Relaxed crystal structures

Ca(SH)2 (Pnnm), relaxed in r2SCAN:
{"group": "Pnnm", "cell": {"a": 6.756, "b": 6.829, "c": 4.236}, "sites": [["Ca", "2a", 0, 0, 0], ["S", "4g", 0.2865, 0.3092, 0], ["H", "4g", 0.1529, 0.4553, 0]]}
